Relaxed structures: Cs2PdHgBr6

One point defect at a time was put into Cs2PdHgBr6: Pd vacancy; Hg-on-Cs antisite. The perfect cell has 40 atoms. Its lattice was held, and the atoms relaxed.

Cs2PdHgBr6 (I4/mmm), relaxed in r2SCAN:
{"group": "I4/mmm", "cell": {"a": 7.906, "c": 11.143}, "sites": [["Br", "4e", 0, 0, 0.2232], ["Br", "8h", 0.2208, 0.2208, 0.5], ["Cs", "4d", 0, 0.5, 0.25], ["Hg", "2a", 0, 0, 0], ["Pd", "2b", 0, 0, 0.5]]}

A neutral Pd vacancy in Cs2PdHgBr6 (I4/mmm), 40-atom cell, spin-polarized, relaxed in r2SCAN:
{"group": "I4/mmm", "cell": {"a": 11.18, "c": 22.287}, "sites": [["Br", "4e", 0, 0, 0.1404], ["Br", "4e", 0, 0, 0.3683], ["Br", "8g", 0, 0.5, 0.1365], ["Br", "8i", 0, 0.2207, 0], ["Br", "8j", 0, 0.2776, 0.5], ["Br", "16n", 0, 0.2681, 0.2504], ["Cs", "16m", 0.2464, 0.2464, 0.129], ["Hg", "4c", 0, 0.5, 0], ["Hg", "4e", 0, 0, 0.2546], ["Pd", "2a", 0, 0, 0], ["Pd", "4d", 0, 0.5, 0.25]]}

A neutral Pd vacancy in Cs2PdHgBr6 (I4/mmm), 40-atom cell, spin-polarized, relaxed in PBEsol:
{"group": "I4/mmm", "cell": {"a": 10.985, "c": 21.755}, "sites": [["Br", "4e", 0, 0, 0.1364], ["Br", "4e", 0, 0, 0.3705], ["Br", "8g", 0, 0.5, 0.1348], ["Br", "8i", 0, 0.2227, 0], ["Br", "8j", 0, 0.2735, 0.5], ["Br", "16n", 0, 0.2674, 0.2499], ["Cs", "16m", 0.2473, 0.2473, 0.1285], ["Hg", "4c", 0, 0.5, 0], ["Hg", "4e", 0, 0, 0.2538], ["Pd", "2a", 0, 0, 0], ["Pd", "4d", 0, 0.5, 0.25]]}

A neutral Hg-on-Cs antisite in Cs2PdHgBr6 (I4/mmm), 40-atom cell, spin-polarized, relaxed in r2SCAN:
{"group": "I-42m", "cell": {"a": 11.18, "c": 22.287}, "sites": [["Br", "8i", 0.2372, 0.2372, 0.9857], ["Br", "8i", 0.2458, 0.2458, 0.7633], ["Br", "16j", 0.0226, 0.2396, 0.6125], ["Br", "16j", 0.0376, 0.2582, 0.1302], ["Cs", "2a", 0, 0, 0], ["Cs", "4c", 0, 0.5, 0], ["Cs", "4d", 0, 0.5, 0.25], ["Cs", "4e", 0, 0, 0.2586], ["Hg", "2b", 0, 0, 0.5], ["Hg", "8i", 0.2413, 0.2413, 0.8747], ["Pd", "8i", 0.2418, 0.2418, 0.6222]]}

A neutral Hg-on-Cs antisite in Cs2PdHgBr6 (I4/mmm), 40-atom cell, spin-polarized, relaxed in PBEsol:
{"group": "I-42m", "cell": {"a": 10.985, "c": 21.755}, "sites": [["Br", "8i", 0.2365, 0.2365, 0.988], ["Br", "8i", 0.243, 0.243, 0.7591], ["Br", "16j", 0.019, 0.2366, 0.6089], ["Br", "16j", 0.0376, 0.2603, 0.1308], ["Cs", "2a", 0, 0, 0], ["Cs", "4c", 0, 0.5, 0], ["Cs", "4d", 0, 0.5, 0.25], ["Cs", "4e", 0, 0, 0.2605], ["Hg", "2b", 0, 0, 0.5], ["Hg", "8i", 0.2393, 0.2393, 0.8737], ["Pd", "8i", 0.2397, 0.2397, 0.6213]]}
